Relaxed structures: R-3m RbHoO2(10-14) on Pbcm TlF(001)

4 cells of RbHoO2(10-14) on 3 of TlF(001), with [3-2-1-1] along [1-10]; the film is strained by −3.2% and −4.2% in the plane and +2.7% along its normal. The learned potential PET-MAD placed the film on the substrate, for up to three pairs of terminations. DFT then relaxed up to 6 Å on each side of the interface, with the rest of the substrate held and the rest of the film rigid, and the same atoms of each slab alone.

The interface (48 F, 32 Ho, 64 O, 32 Rb and 48 Tl atoms), relaxed in r2SCAN+rVV10:
224
Lattice="5.3555 6.0459 0 -10.7111 6.0459 0 0 0 53.76" pbc="T T F"
Tl -0.005 1.529 6.772
Tl -2.687 4.522 6.784
Tl 2.669 4.522 6.784
Tl -5.361 7.575 6.772
Tl -0.005 7.575 6.772
Tl -2.687 10.568 6.784
F -2.43 2.143 6.896
F -5.113 3.913 6.897
F 0.242 3.913 6.897
F -7.785 8.188 6.896
F -2.43 8.188 6.896
F -5.113 9.959 6.897
F -0.284 2.135 9.282
F -2.966 3.912 9.289
F 2.39 3.912 9.289
Tl -5.441 4.594 9.35
Tl -0.085 4.594 9.35
Tl -8.113 7.495 9.343
Tl -2.757 7.495 9.343
Tl 2.598 7.495 9.343
F -5.64 8.181 9.282
F -0.284 8.181 9.282
F -2.966 9.958 9.289
Tl -5.441 10.64 9.35
Tl 0.07 1.437 11.901
F -2.341 2.188 11.901
F -5.018 3.858 11.901
F 0.337 3.858 11.901
Tl -7.964 4.609 11.901
Tl -2.608 4.609 11.901
Tl 2.748 4.609 11.901
Tl -5.286 7.483 11.901
Tl 0.07 7.483 11.901
F -7.696 8.234 11.901
F -2.341 8.234 11.901
F -5.018 9.904 11.901
F -0.337 2.188 14.423
F -3.015 3.858 14.423
F 2.341 3.858 14.423
Tl -5.425 4.609 14.423
Tl -0.07 4.609 14.423
Tl -8.103 7.483 14.423
Tl -2.748 7.483 14.423
Tl 2.608 7.483 14.423
F -5.693 8.234 14.423
F -0.337 8.234 14.423
F -3.015 9.904 14.423
Tl -5.425 10.655 14.423
Tl 0.07 1.437 16.945
F -2.341 2.188 16.945
F -5.018 3.858 16.945
F 0.337 3.858 16.945
Tl -7.964 4.609 16.945
Tl -2.608 4.609 16.945
Tl 2.748 4.609 16.945
Tl -5.286 7.483 16.945
Tl 0.07 7.483 16.945
F -7.696 8.234 16.945
F -2.341 8.234 16.945
F -5.018 9.904 16.945
F -0.337 2.188 19.467
F -3.015 3.858 19.467
F 2.341 3.858 19.467
Tl -5.425 4.609 19.467
Tl -0.07 4.609 19.467
Tl -8.103 7.483 19.467
Tl -2.748 7.483 19.467
Tl 2.608 7.483 19.467
F -5.693 8.234 19.467
F -0.337 8.234 19.467
F -3.015 9.904 19.467
Tl -5.425 10.655 19.467
F -2.447 2.125 21.904
F -5.122 3.904 21.944
Tl 2.876 4.55 21.899
Tl -5.205 7.487 21.912
F -5.154 9.924 21.884
Tl -0.005 1.459 22.023
F 0.263 3.885 21.951
Tl -2.664 4.537 21.976
F -2.502 8.223 22.036
Tl -0.042 7.606 22.091
Tl -8.047 4.563 22.152
F -7.786 8.196 22.194
Tl 0.583 4.748 24.407
Tl -7.868 7.264 24.567
F 0.562 1.944 24.718
F -3.223 10.635 24.929
F -1.535 6.06 24.994
Tl -5.09 9.1 24.972
Tl -2.455 2.972 25.126
Tl 4.204 5.915 25.063
Tl -3.973 6.007 25.063
F 2.899 3.607 25.713
F -4.765 3.692 25.689
F 1.839 6.786 25.669
Rb -1.764 8.602 26.251
O -5.137 9.018 27.301
Rb 0.444 2.443 27.378
O -3.758 6.024 27.39
O 4.276 5.984 27.394
O -2.373 2.986 27.483
Rb -8.932 5.343 27.518
Rb -1 5.559 27.591
Ho -4.392 3.914 27.934
Ho 2.269 6.927 27.909
Ho -7.138 9.925 27.866
Ho -5.667 6.965 28.051
O -6.357 4.886 28.228
O -7.702 7.797 28.234
O 0.302 7.881 28.249
O 1.615 4.833 28.254
O 2.385 6.968 30.142
O -6.986 9.976 30.101
O -4.304 3.965 30.158
O -5.617 6.991 30.185
Rb -0.267 0.338 30.32
Rb -2.9 6.427 30.329
Rb -4.236 9.425 30.295
Rb -1.598 3.36 30.361
Ho -6.361 4.827 30.513
Ho 1.679 4.847 30.502
Ho -7.711 7.87 30.513
Ho 0.338 7.873 30.503
O 1.017 2.734 30.827
O -8.354 5.762 30.823
O -0.321 5.765 30.824
O -1.654 8.797 30.858
O -6.312 4.854 32.796
O 1.721 4.854 32.796
O -7.651 7.877 32.796
O 0.382 7.877 32.796
Ho 1.022 2.746 33.104
Rb -3.665 4.259 33.103
Ho -8.35 5.769 33.104
Ho -0.317 5.769 33.104
Rb -5.004 7.282 33.103
Rb 3.029 7.282 33.103
Ho -1.656 8.792 33.104
Rb -6.343 10.305 33.103
O 0.32 0.639 33.41
O -1.019 3.662 33.41
O -2.357 6.685 33.41
O -3.696 9.708 33.41
O 1.015 2.721 35.408
O -8.358 5.744 35.408
O -0.324 5.744 35.408
O -1.663 8.767 35.408
Ho 0.315 0.613 35.715
Ho -1.023 3.636 35.715
Rb -5.711 5.149 35.715
Rb 2.323 5.149 35.715
Ho -2.362 6.659 35.715
Rb -7.05 8.172 35.715
Rb 0.984 8.172 35.715
Ho -3.701 9.682 35.715
O -1.725 1.529 36.021
O -3.064 4.552 36.021
O -4.403 7.575 36.021
O -5.742 10.598 36.021
O 0.308 0.588 38.019
O -1.031 3.611 38.019
O -2.37 6.634 38.019
O -3.709 9.657 38.019
Ho -1.73 1.503 38.326
Rb 1.616 3.016 38.326
Ho -3.069 4.526 38.326
Rb -7.756 6.039 38.326
Rb 0.277 6.039 38.326
Ho -4.408 7.549 38.326
Rb -1.062 9.062 38.326
Ho -5.747 10.572 38.326
O -3.771 2.419 38.632
O -5.11 5.442 38.632
O 2.924 5.442 38.632
O -6.449 8.465 38.632
O -1.738 1.478 40.63
O -3.076 4.501 40.63
O -4.415 7.524 40.63
O -5.754 10.547 40.63
Ho -3.776 2.393 40.937
Rb -0.43 3.906 40.937
Ho -5.115 5.416 40.937
Ho 2.919 5.416 40.937
Rb -9.802 6.929 40.937
Rb -1.768 6.929 40.937
Ho -6.453 8.439 40.937
Rb -3.107 9.952 40.937
O -5.816 3.309 41.243
O 2.217 3.309 41.243
O -7.155 6.332 41.243
O 0.878 6.332 41.243
O -3.761 2.405 43.228
O -5.1 5.428 43.228
O 2.934 5.428 43.228
O -6.438 8.451 43.228
Ho -5.744 3.33 43.594
Ho 2.289 3.33 43.594
Ho -7.083 6.353 43.594
Ho 0.95 6.353 43.594
Rb -1.156 1.77 43.661
Rb -2.495 4.792 43.661
Rb -3.834 7.815 43.661
Rb -5.173 10.838 43.661
O 0.219 4.217 43.882
O -9.153 7.24 43.882
O -1.12 7.24 43.882
O -2.459 10.263 43.882
O -5.785 3.307 45.92
O 2.249 3.307 45.92
O -7.124 6.33 45.92
O 0.91 6.33 45.92
Ho 0.144 4.181 46.069
Ho -9.228 7.204 46.069
Ho -1.195 7.204 46.069
Ho -2.534 10.227 46.069
O -0.473 2.096 46.404
O -1.812 5.119 46.404
O -3.15 8.142 46.404
O -4.489 11.165 46.404
Rb -3.164 2.685 46.828
Rb -4.503 5.708 46.828
Rb 3.53 5.708 46.828
Rb -5.842 8.731 46.828

The strained slab of R-3m RbHoO2(10-14) alone (32 Ho, 64 O and 32 Rb atoms), relaxed in r2SCAN+rVV10:
128
Lattice="5.3555 6.0459 0 -10.7111 6.0459 0 0 0 33.6" pbc="T T F"
Rb 0.487 2.491 7.167
Rb -8.886 5.513 7.155
Rb -0.852 5.513 7.166
Rb -2.191 8.535 7.167
O -2.227 3.069 7.515
O -3.566 6.092 7.513
O 4.467 6.092 7.511
O -4.905 9.115 7.513
Ho -4.173 4.014 7.847
Ho -5.513 7.036 7.846
Ho 2.521 7.037 7.847
Ho -6.851 10.059 7.846
O -6.258 4.894 7.973
O 1.776 4.895 7.974
O -7.597 7.917 7.973
O 0.438 7.917 7.974
O -4.257 3.975 9.997
O -5.596 6.998 9.997
O 2.438 6.998 9.997
O -6.934 10.021 9.997
Rb -0.204 0.375 10.243
Rb -1.545 3.398 10.249
Rb -2.883 6.421 10.245
Rb -4.222 9.444 10.246
Ho -6.324 4.864 10.278
Ho 1.711 4.864 10.278
Ho -7.662 7.886 10.278
Ho 0.371 7.887 10.278
O 1.071 2.769 10.608
O -8.302 5.792 10.609
O -0.268 5.792 10.608
O -1.607 8.815 10.608
O -6.261 4.882 12.586
O 1.773 4.882 12.586
O -7.599 7.905 12.586
O 0.434 7.905 12.586
Ho 1.073 2.774 12.893
Rb -3.614 4.287 12.893
Ho -8.299 5.797 12.893
Ho -0.265 5.797 12.893
Rb -4.953 7.31 12.893
Rb 3.081 7.31 12.893
Ho -1.604 8.82 12.893
Rb -6.292 10.333 12.893
O 0.372 0.667 13.199
O -0.967 3.69 13.199
O -2.306 6.713 13.199
O -3.645 9.736 13.199
O 1.066 2.749 15.197
O -8.306 5.772 15.197
O -0.273 5.772 15.197
O -1.612 8.795 15.197
Ho 0.367 0.641 15.504
Ho -0.972 3.664 15.504
Rb -5.659 5.177 15.504
Rb 2.374 5.177 15.504
Ho -2.311 6.687 15.504
Rb -6.998 8.2 15.504
Rb 1.035 8.2 15.504
Ho -3.65 9.71 15.504
O -1.674 1.557 15.81
O -3.013 4.58 15.81
O -4.352 7.603 15.81
O -5.691 10.626 15.81
O 0.359 0.616 17.808
O -0.98 3.639 17.808
O -2.319 6.662 17.808
O -3.657 9.685 17.808
Ho -1.679 1.531 18.116
Rb 1.667 3.044 18.115
Ho -3.018 4.554 18.116
Rb -7.705 6.067 18.115
Rb 0.328 6.067 18.115
Ho -4.357 7.577 18.116
Rb -1.011 9.09 18.115
Ho -5.695 10.6 18.116
O -3.72 2.447 18.421
O -5.058 5.47 18.421
O 2.975 5.47 18.421
O -6.397 8.493 18.421
O -1.686 1.506 20.419
O -3.025 4.529 20.419
O -4.364 7.552 20.419
O -5.703 10.575 20.419
Ho -3.724 2.421 20.727
Rb -0.378 3.934 20.727
Ho -5.063 5.444 20.727
Ho 2.97 5.444 20.727
Rb -9.751 6.957 20.727
Rb -1.717 6.957 20.727
Ho -6.402 8.467 20.727
Rb -3.056 9.98 20.727
O -5.765 3.337 21.033
O 2.268 3.337 21.033
O -7.104 6.36 21.033
O 0.929 6.36 21.033
O -3.709 2.433 23.017
O -5.048 5.456 23.017
O 2.985 5.456 23.017
O -6.387 8.479 23.017
Ho -5.693 3.358 23.384
Ho 2.341 3.358 23.384
Ho -7.032 6.381 23.384
Ho 1.002 6.381 23.384
Rb -1.105 1.797 23.45
Rb -2.444 4.82 23.45
Rb -3.783 7.843 23.45
Rb -5.121 10.866 23.45
O 0.271 4.245 23.672
O -9.102 7.268 23.672
O -1.068 7.268 23.672
O -2.407 10.291 23.672
O -5.733 3.335 25.709
O 2.3 3.335 25.709
O -7.072 6.358 25.709
O 0.961 6.358 25.709
Ho 0.195 4.209 25.858
Ho -9.177 7.232 25.858
Ho -1.144 7.232 25.858
Ho -2.482 10.255 25.858
O -0.421 2.124 26.193
O -1.76 5.147 26.193
O -3.099 8.17 26.193
O -4.438 11.193 26.193
Rb -3.113 2.713 26.618
Rb -4.452 5.736 26.618
Rb 3.582 5.736 26.618
Rb -5.791 8.759 26.618
